Relaxed point defects in Li2CuVS4 (I-42m)

Each is one defect in a periodic cell, named by the atoms that it adds and removes. Nearby atoms may have rearranged, and its site needn't be the most stable one. Unless it was free, the lattice is the bulk crystal's, which may come from another functional.

One Cu vacancy (Cu7Li16S32V8, net moment 0.9 μB), relaxed in r2SCAN:
63
Lattice="-10.5845 0 0 0 -10.5845 0 15.8767 15.8767 11.0148" pbc="T T T"
V -7.911 -7.911 0.023
Cu -5.292 -5.292 0
Cu 0 -5.292 0
V -2.674 -2.674 0.023
Cu -5.292 0 0
S -1.391 -6.66 1.212
S 1.391 -3.925 1.212
S -1.468 -1.468 1.245
S -6.66 -1.391 1.212
S -3.925 1.391 1.212
S 1.468 1.468 1.245
S -6.642 -6.642 1.253
S -3.943 -3.943 1.253
Li 0.002 -2.653 2.718
Li -2.653 0.002 2.718
Li 2.653 -0.002 2.718
Li -0.002 2.653 2.718
Li -2.652 -5.296 2.752
Li 2.652 -5.289 2.752
Li -5.296 -2.652 2.752
Li -5.289 2.652 2.752
S -1.262 -4.029 4.284
S 4.028 -4.028 4.307
S -4.029 -1.262 4.284
S 1.269 -1.269 4.27
S -1.269 1.269 4.27
S 4.029 1.262 4.284
S -4.028 4.028 4.307
S 1.262 4.029 4.284
Cu -2.652 -2.652 5.5
V 0 0 5.486
V 5.292 0 5.507
Cu 7.944 2.641 5.515
Cu 2.652 2.652 5.5
V 0 5.292 5.507
V 5.292 5.292 5.529
Cu 2.641 7.944 5.515
S 1.264 1.264 6.708
S 6.554 1.263 6.731
S 4.024 4.024 6.745
S 9.321 4.03 6.731
S 1.263 6.554 6.731
S 6.561 6.561 6.745
S 4.03 9.321 6.731
S 9.32 9.32 6.708
Li 5.29 2.639 8.296
Li 10.588 2.64 8.263
Li 2.639 5.29 8.296
Li 7.946 5.294 8.296
Li 5.294 7.946 8.296
Li 10.581 7.944 8.263
Li 2.64 10.588 8.263
Li 7.944 10.581 8.263
S 6.76 3.825 9.77
S 11.952 3.901 9.803
S 9.217 6.683 9.803
S 3.825 6.76 9.77
S 6.683 9.217 9.803
S 11.934 9.235 9.762
S 9.235 11.934 9.762
S 3.901 11.952 9.803
V 13.203 7.966 10.992
V 7.966 13.203 10.992
